Relaxed structures from a DFT study of C on Si's site at the 90° Shockley partial in Si (Fd-3m)

They can include metastable forms and reference structures, such as a clean host or a free molecule. Learned potentials proposed many of the starting structures, and made any amorphous part.

The defect in the dipole's cell (CSi575, charge -1, net moment 0.9 μB), relaxed in r2SCAN:
576
Lattice="18.8433 -18.9121 -0.0004 21.0148 18.9121 -0.0003 0 0 15.3992" pbc="T T T"
Si 16.458 -12.99 0.049
Si 23.085 -12.988 0.045
Si 18.673 -12.201 0.041
Si 25.258 -12.153 0.037
Si 11.929 -9.855 0.034
Si 18.642 -9.84 -0.001
Si 14.168 -9.051 0
Si 9.706 -5.789 0.047
Si 30.72 5.782 0.05
Si 26.257 9.05 0.001
Si 28.495 9.853 0.034
Si 15.167 12.166 0.029
Si 21.751 12.21 0.041
Si 17.334 13.005 0.046
Si 23.967 12.995 0.05
Si 21.009 -16.151 0.102
Si 16.555 -15.351 0.092
Si 7.475 -6.659 0.052
Si 9.696 -3.372 0.067
Si 31.782 -2.896 0.114
Si 5.062 -2.749 0.11
Si 35.358 2.755 0.107
Si 8.65 2.904 0.129
Si 30.732 3.363 0.073
Si 4.341 3.57 0.102
Si 32.949 6.657 0.052
Si 17.194 15.355 0.121
Si 23.864 15.356 0.094
Si 19.383 16.158 0.113
Si 37.944 -0.392 0.189
Si 2.481 0.403 0.192
Si 4.738 -0.391 0.26
Si 35.69 0.4 0.251
Si 31.342 -0.619 0.519
Si 9.092 0.623 0.532
Si 11.363 0.631 1.425
Si 29.103 -0.711 1.529
Si 15.747 -0.392 1.69
Si 24.674 0.401 1.703
Si 13.152 -3.473 1.823
Si 19.906 -3.54 1.825
Si 15.453 -2.739 1.817
Si 22.143 -2.734 1.817
Si 22.413 -0.384 1.758
Si 18.009 0.396 1.754
Si 18.289 2.745 1.814
Si 24.976 2.746 1.824
Si 11.778 2.914 1.783
Si 27.277 3.472 1.831
Si 13.992 3.605 1.8
Si 20.525 3.55 1.827
Si 14.051 5.946 1.842
Si 15.293 -9.842 1.93
Si 21.952 -9.84 1.92
Si 28.522 -9.781 1.868
Si 17.525 -9.055 1.917
Si 24.149 -9.029 1.909
Si 17.559 -6.691 1.874
Si 24.168 -6.688 1.869
Si 30.702 -6.689 1.915
Si 13.085 -5.855 1.879
Si 19.792 -5.899 1.866
Si 26.372 -5.916 1.855
Si 26.53 -3.586 1.869
Si 20.633 5.909 1.867
Si 27.341 5.854 1.882
Si 16.26 6.706 1.864
Si 22.867 6.698 1.877
Si 9.689 6.812 1.863
Si 16.28 9.05 1.906
Si 22.899 9.061 1.918
Si 25.132 9.842 1.931
Si 11.881 9.884 1.901
Si 18.477 9.855 1.917
Si 17.697 -16.142 2.025
Si 19.894 -15.348 2.02
Si 13.091 -13.025 1.983
Si 19.789 -12.992 1.972
Si 15.317 -12.213 1.968
Si 21.987 -12.194 1.964
Si 10.814 -9.029 1.96
Si 10.828 -6.623 1.961
Si 32.913 -5.985 1.955
Si 6.318 -5.888 1.983
Si 6.243 -3.514 2.022
Si 8.466 -2.648 2.03
Si 31.96 2.642 2.033
Si 5.442 2.774 2.038
Si 34.178 3.514 2.02
Si 7.57 3.669 2.042
Si 7.512 6.003 1.969
Si 29.598 6.622 1.96
Si 29.611 9.028 1.96
Si 18.436 12.209 1.963
Si 25.106 12.215 1.969
Si 20.635 13.003 1.972
Si 20.522 15.359 2.019
Si 22.723 16.152 2.026
Si 32.776 -3.667 2.063
Si 28.805 -3.027 2.085
Si 34.918 -2.761 2.067
Si 1.411 -0.398 2.112
Si 39.016 0.409 2.108
Si 34.621 -0.406 2.201
Si 5.807 0.424 2.209
Si 8.088 -0.308 2.391
Si 32.344 0.302 2.38
Si 12.378 -0.302 3.42
Si 28.038 0.313 3.436
Si 25.747 -0.397 3.606
Si 14.671 0.41 3.591
Si 16.557 -3.538 3.749
Si 23.202 -3.529 3.745
Si 18.82 -2.75 3.748
Si 25.422 -2.743 3.725
Si 12.027 -2.645 3.741
Si 19.085 -0.399 3.686
Si 21.337 0.41 3.689
Si 28.396 2.652 3.748
Si 14.999 2.756 3.717
Si 21.611 2.76 3.749
Si 17.223 3.54 3.743
Si 10.776 3.763 3.734
Si 18.638 -9.842 3.848
Si 25.259 -9.779 3.836
Si 20.853 -9.047 3.837
Si 27.465 -8.981 3.792
Si 14.198 -6.669 3.809
Si 20.882 -6.689 3.796
Si 27.49 -6.64 3.774
Si 16.452 -5.901 3.795
Si 23.095 -5.884 3.786
Si 29.645 -5.685 3.776
C 29.655 -3.732 3.762
Si 23.873 3.546 3.753
Si 17.326 5.897 3.784
Si 23.973 5.908 3.798
Si 10.781 6.069 3.772
Si 19.541 6.699 3.796
Si 26.229 6.668 3.813
Si 12.996 6.755 3.77
Si 12.996 9.079 3.791
Si 19.571 9.058 3.837
Si 15.197 9.842 3.835
Si 21.786 9.85 3.848
Si 16.556 -15.351 3.941
Si 16.456 -12.991 3.898
Si 23.099 -12.972 3.894
Si 18.671 -12.202 3.89
Si 25.273 -12.124 3.885
Si 11.93 -9.854 3.884
Si 14.168 -9.05 3.85
Si 7.475 -6.659 3.903
Si 9.706 -5.789 3.898
Si 9.697 -3.372 3.918
Si 31.464 -3.016 3.924
Si 30.725 3.372 3.915
Si 30.718 5.788 3.897
Si 32.948 6.658 3.901
Si 26.257 9.05 3.853
Si 28.495 9.853 3.884
Si 15.159 12.175 3.883
Si 21.751 12.21 3.89
Si 17.334 13.002 3.892
Si 23.968 12.996 3.9
Si 17.225 15.354 3.947
Si 23.864 15.357 3.943
Si 21.015 -16.144 3.952
Si 5.063 -2.748 3.96
Si 37.945 -0.392 4.039
Si 2.485 0.408 4.042
Si 35.361 2.754 3.956
Si 8.65 2.901 3.978
Si 4.349 3.582 3.952
Si 19.404 16.162 3.95
Si 4.74 -0.391 4.109
Si 35.689 0.4 4.103
Si 31.293 -0.675 4.328
Si 9.093 0.622 4.382
Si 29.056 -0.673 5.253
Si 11.363 0.631 5.275
Si 28.774 -3.017 5.36
Si 15.747 -0.393 5.541
Si 26.509 -3.6 5.603
Si 22.413 -0.384 5.609
Si 18.009 0.396 5.605
Si 24.672 0.403 5.551
Si 11.778 2.914 5.633
Si 28.524 -9.781 5.711
Si 17.558 -6.692 5.726
Si 24.162 -6.693 5.713
Si 30.707 -6.695 5.657
Si 13.085 -5.855 5.73
Si 19.792 -5.899 5.717
Si 26.366 -5.927 5.687
Si 13.152 -3.474 5.674
Si 19.906 -3.54 5.679
Si 15.453 -2.739 5.669
Si 22.144 -2.733 5.668
Si 18.289 2.745 5.665
Si 24.973 2.747 5.673
Si 20.525 3.55 5.678
Si 27.275 3.472 5.68
Si 13.992 3.605 5.651
Si 14.051 5.946 5.69
Si 20.633 5.909 5.717
Si 27.341 5.853 5.735
Si 16.26 6.706 5.713
Si 22.867 6.698 5.728
Si 9.689 6.813 5.707
Si 11.885 9.88 5.681
Si 13.087 -13.03 5.831
Si 19.789 -12.993 5.82
Si 15.314 -12.217 5.817
Si 21.986 -12.195 5.812
Si 15.292 -9.844 5.78
Si 21.95 -9.842 5.765
Si 17.524 -9.056 5.768
Si 10.814 -9.029 5.81
Si 24.146 -9.032 5.755
Si 10.828 -6.623 5.811
Si 32.907 -5.972 5.814
Si 6.319 -5.888 5.834
Si 32.754 -3.647 5.814
Si 34.91 -2.763 5.841
Si 7.512 6.003 5.815
Si 29.597 6.621 5.811
Si 29.61 9.027 5.81
Si 16.279 9.05 5.753
Si 22.899 9.061 5.769
Si 25.132 9.842 5.782
Si 18.476 9.855 5.766
Si 18.436 12.209 5.81
Si 25.106 12.215 5.819
Si 20.635 13.003 5.82
Si 17.696 -16.143 5.874
Si 19.894 -15.348 5.869
Si 6.243 -3.515 5.872
Si 8.466 -2.648 5.88
Si 31.952 2.623 5.861
Si 5.442 2.774 5.887
Si 34.171 3.506 5.864
Si 7.57 3.669 5.889
Si 20.522 15.359 5.866
Si 22.723 16.151 5.876
Si 1.411 -0.398 5.96
Si 34.602 -0.415 6.039
Si 39.017 0.409 5.957
Si 5.807 0.425 6.058
Si 8.088 -0.309 6.241
Si 32.307 0.267 6.196
Si 12.378 -0.302 7.271
Si 28.051 0.257 7.27
Si 25.756 -0.402 7.447
Si 14.672 0.41 7.442
Si 29.642 -3.742 7.489
Si 25.493 -2.747 7.538
Si 19.086 -0.399 7.537
Si 21.339 0.409 7.54
Si 27.424 -9.04 7.64
Si 20.889 -6.686 7.645
Si 27.43 -6.72 7.617
Si 29.65 -6.041 7.618
Si 16.452 -5.901 7.646
Si 23.105 -5.883 7.633
Si 16.556 -3.537 7.601
Si 23.25 -3.529 7.574
Si 18.819 -2.75 7.6
Si 12.029 -2.645 7.592
Si 28.406 2.614 7.579
Si 15 2.755 7.567
Si 21.612 2.759 7.6
Si 17.224 3.54 7.593
Si 23.873 3.544 7.605
Si 10.776 3.766 7.582
Si 17.326 5.897 7.633
Si 23.973 5.907 7.649
Si 10.78 6.073 7.62
Si 19.541 6.699 7.647
Si 12.991 6.775 7.608
Si 12.985 9.106 7.616
Si 16.456 -12.992 7.747
Si 23.085 -12.989 7.744
Si 18.672 -12.202 7.739
Si 25.258 -12.153 7.735
Si 11.929 -9.856 7.733
Si 18.641 -9.841 7.697
Si 25.228 -9.819 7.685
Si 14.167 -9.052 7.7
Si 20.856 -9.046 7.686
Si 14.198 -6.669 7.659
Si 9.706 -5.789 7.748
Si 30.719 5.778 7.743
Si 26.229 6.668 7.664
Si 26.257 9.05 7.704
Si 19.57 9.058 7.687
Si 15.194 9.842 7.68
Si 21.786 9.849 7.699
Si 28.495 9.853 7.735
Si 15.163 12.173 7.73
Si 21.751 12.21 7.739
Si 17.333 13.005 7.738
Si 21.009 -16.151 7.802
Si 16.552 -15.352 7.789
Si 7.475 -6.659 7.753
Si 9.697 -3.372 7.769
Si 31.765 -2.897 7.807
Si 5.062 -2.749 7.809
Si 35.355 2.752 7.802
Si 8.65 2.904 7.827
Si 30.731 3.356 7.756
Si 4.342 3.57 7.801
Si 32.947 6.655 7.75
Si 23.967 12.995 7.75
Si 17.189 15.355 7.768
Si 23.864 15.356 7.793
Si 19.379 16.159 7.784
Si 37.936 -0.393 7.881
Si 2.482 0.403 7.892
Si 35.677 0.395 7.943
Si 4.739 -0.391 7.958
Si 31.326 -0.62 8.216
Si 9.092 0.624 8.231
Si 29.067 -0.627 9.148
Si 11.363 0.633 9.124
Si 28.655 -2.911 9.442
Si 15.748 -0.39 9.393
Si 24.684 0.396 9.399
Si 26.374 -5.922 9.541
Si 26.444 -3.585 9.502
Si 13.155 -3.473 9.526
Si 19.925 -3.54 9.52
Si 15.457 -2.737 9.522
Si 22.171 -2.737 9.503
Si 22.422 -0.387 9.456
Si 18.011 0.395 9.456
Si 18.29 2.744 9.516
Si 24.98 2.741 9.52
Si 11.778 2.917 9.482
Si 20.526 3.549 9.53
Si 27.285 3.452 9.521
Si 13.99 3.613 9.495
Si 14.047 5.956 9.531
Si 15.295 -9.841 9.629
Si 21.948 -9.842 9.617
Si 28.52 -9.792 9.563
Si 17.527 -9.054 9.617
Si 24.144 -9.034 9.606
Si 30.735 -6.778 9.558
Si 17.563 -6.69 9.575
Si 24.168 -6.691 9.564
Si 13.086 -5.855 9.58
Si 19.797 -5.898 9.566
Si 27.345 5.839 9.578
Si 20.633 5.908 9.569
Si 16.259 6.707 9.561
Si 22.867 6.696 9.58
Si 9.686 6.804 9.558
Si 16.277 9.05 9.601
Si 22.898 9.06 9.62
Si 11.901 9.82 9.561
Si 25.132 9.839 9.635
Si 18.473 9.857 9.614
Si 17.693 -16.145 9.722
Si 19.891 -15.351 9.718
Si 13.092 -13.023 9.681
Si 19.787 -12.994 9.67
Si 15.318 -12.212 9.667
Si 21.984 -12.197 9.662
Si 10.814 -9.031 9.659
Si 10.828 -6.624 9.661
Si 32.915 -5.982 9.663
Si 6.317 -5.889 9.684
Si 32.845 -3.653 9.725
Si 6.24 -3.515 9.723
Si 34.973 -2.76 9.727
Si 8.463 -2.649 9.73
Si 31.958 2.647 9.723
Si 5.439 2.77 9.737
Si 34.178 3.516 9.716
Si 7.568 3.664 9.74
Si 7.509 5.996 9.667
Si 29.6 6.615 9.658
Si 29.612 9.023 9.658
Si 18.435 12.212 9.657
Si 25.105 12.212 9.671
Si 20.633 13.003 9.668
Si 20.509 15.359 9.706
Si 22.713 16.149 9.719
Si 1.406 -0.401 9.807
Si 39.011 0.406 9.802
Si 34.619 -0.413 9.897
Si 5.806 0.422 9.909
Si 8.087 -0.309 10.09
Si 32.339 0.311 10.074
Si 12.377 -0.3 11.12
Si 28.053 0.293 11.149
Si 25.758 -0.398 11.306
Si 14.669 0.418 11.291
Si 29.644 -3.744 11.441
Si 16.571 -3.537 11.45
Si 23.218 -3.528 11.447
Si 18.841 -2.751 11.449
Si 25.44 -2.739 11.425
Si 12.027 -2.644 11.44
Si 19.093 -0.399 11.387
Si 21.349 0.404 11.391
Si 28.404 2.636 11.449
Si 14.994 2.767 11.418
Si 21.617 2.755 11.45
Si 17.222 3.542 11.442
Si 10.774 3.763 11.434
Si 18.64 -9.841 11.547
Si 25.226 -9.822 11.536
Si 20.855 -9.046 11.537
Si 27.422 -9.045 11.491
Si 14.201 -6.668 11.509
Si 20.89 -6.688 11.496
Si 27.425 -6.726 11.473
Si 29.643 -6.046 11.473
Si 16.456 -5.9 11.495
Si 23.105 -5.884 11.486
Si 23.881 3.538 11.455
Si 17.322 5.898 11.483
Si 23.977 5.901 11.498
Si 10.78 6.068 11.472
Si 12.998 6.749 11.47
Si 19.538 6.701 11.496
Si 26.236 6.651 11.515
Si 12.999 9.068 11.491
Si 19.566 9.061 11.536
Si 15.198 9.835 11.533
Si 21.783 9.851 11.548
Si 16.554 -15.352 11.64
Si 16.457 -12.991 11.598
Si 23.083 -12.991 11.594
Si 18.672 -12.202 11.589
Si 25.256 -12.156 11.585
Si 11.931 -9.854 11.583
Si 14.17 -9.05 11.55
Si 7.475 -6.662 11.602
Si 9.705 -5.79 11.597
Si 9.695 -3.372 11.618
Si 30.731 3.368 11.616
Si 30.72 5.785 11.597
Si 32.95 6.658 11.601
Si 26.26 9.039 11.553
Si 28.496 9.849 11.583
Si 15.168 12.167 11.58
Si 21.748 12.212 11.589
Si 17.339 13.002 11.591
Si 23.965 12.996 11.599
Si 17.232 15.354 11.645
Si 23.852 15.356 11.642
Si 19.408 16.16 11.649
Si 21.007 -16.153 11.651
Si 31.771 -2.888 11.663
Si 5.054 -2.75 11.659
Si 37.944 -0.394 11.736
Si 2.478 0.401 11.74
Si 35.358 2.754 11.654
Si 8.649 2.9 11.678
Si 4.34 3.568 11.651
Si 4.736 -0.392 11.808
Si 35.689 0.399 11.798
Si 31.331 -0.611 12.067
Si 9.092 0.621 12.082
Si 29.074 -0.63 13.015
Si 11.362 0.632 12.976
Si 15.747 -0.39 13.238
Si 22.427 -0.387 13.313
Si 18.011 0.396 13.302
Si 24.69 0.394 13.261
Si 11.777 2.916 13.334
Si 28.519 -9.791 13.416
Si 30.736 -6.779 13.409
Si 17.564 -6.689 13.425
Si 24.169 -6.69 13.417
Si 13.085 -5.855 13.428
Si 19.799 -5.898 13.417
Si 26.375 -5.921 13.398
Si 26.446 -3.584 13.364
Si 13.154 -3.473 13.371
Si 19.928 -3.539 13.385
Si 28.659 -2.907 13.387
Si 15.456 -2.738 13.364
Si 22.175 -2.737 13.384
Si 18.29 2.745 13.363
Si 24.981 2.739 13.378
Si 27.289 3.443 13.395
Si 20.526 3.549 13.376
Si 13.989 3.613 13.356
Si 27.347 5.834 13.442
Si 20.633 5.909 13.415
Si 14.046 5.957 13.402
Si 16.259 6.705 13.414
Si 22.867 6.697 13.426
Si 9.686 6.805 13.41
Si 11.901 9.82 13.416
Si 13.092 -13.023 13.532
Si 19.787 -12.994 13.521
Si 15.319 -12.212 13.517
Si 21.985 -12.197 13.513
Si 15.296 -9.84 13.48
Si 21.949 -9.842 13.467
Si 17.528 -9.053 13.468
Si 10.814 -9.03 13.509
Si 24.144 -9.034 13.457
Si 10.828 -6.624 13.51
Si 32.917 -5.983 13.509
Si 6.317 -5.889 13.532
Si 7.508 5.996 13.517
Si 29.599 6.616 13.512
Si 16.277 9.048 13.455
Si 29.611 9.024 13.51
Si 22.898 9.061 13.467
Si 25.132 9.84 13.479
Si 18.473 9.857 13.469
Si 18.435 12.211 13.513
Si 25.105 12.214 13.517
Si 20.633 13.003 13.522
Si 17.694 -16.144 13.574
Si 19.891 -15.35 13.569
Si 32.85 -3.655 13.573
Si 6.239 -3.515 13.569
Si 34.977 -2.759 13.582
Si 8.463 -2.649 13.579
Si 31.96 2.648 13.578
Si 5.439 2.77 13.587
Si 34.18 3.517 13.568
Si 7.568 3.664 13.59
Si 20.51 15.358 13.576
Si 22.714 16.149 13.58
Si 1.408 -0.4 13.66
Si 34.623 -0.411 13.747
Si 39.015 0.408 13.656
Si 5.804 0.422 13.757
Si 8.086 -0.309 13.94
Si 32.342 0.311 13.928
Si 12.378 -0.302 14.969
Si 28.077 0.238 15.046
Si 14.671 0.41 15.14
Si 19.086 -0.399 15.234
Si 25.769 -0.403 15.168
Si 21.34 0.409 15.237
Si 27.423 -9.038 15.343
Si 20.891 -6.685 15.347
Si 27.43 -6.719 15.331
Si 29.651 -6.043 15.328
Si 16.452 -5.9 15.343
Si 23.108 -5.881 15.339
Si 16.556 -3.537 15.297
Si 23.256 -3.527 15.321
Si 18.819 -2.75 15.296
Si 25.5 -2.745 15.316
Si 12.028 -2.645 15.288
Si 28.412 2.604 15.323
Si 14.999 2.755 15.267
Si 21.613 2.759 15.298
Si 17.224 3.54 15.292
Si 23.874 3.544 15.303
Si 10.776 3.766 15.285
Si 17.326 5.897 15.334
Si 23.974 5.907 15.347
Si 10.78 6.073 15.325
Si 19.541 6.699 15.345
Si 12.989 6.777 15.335
Si 25.228 -9.818 15.387
Si 20.858 -9.045 15.389
Si 14.198 -6.669 15.358
Si 29.646 -3.745 15.394
Si 26.229 6.667 15.361
Si 12.983 9.109 15.368
Si 19.57 9.058 15.386
Si 15.195 9.837 15.385
Si 21.786 9.85 15.397
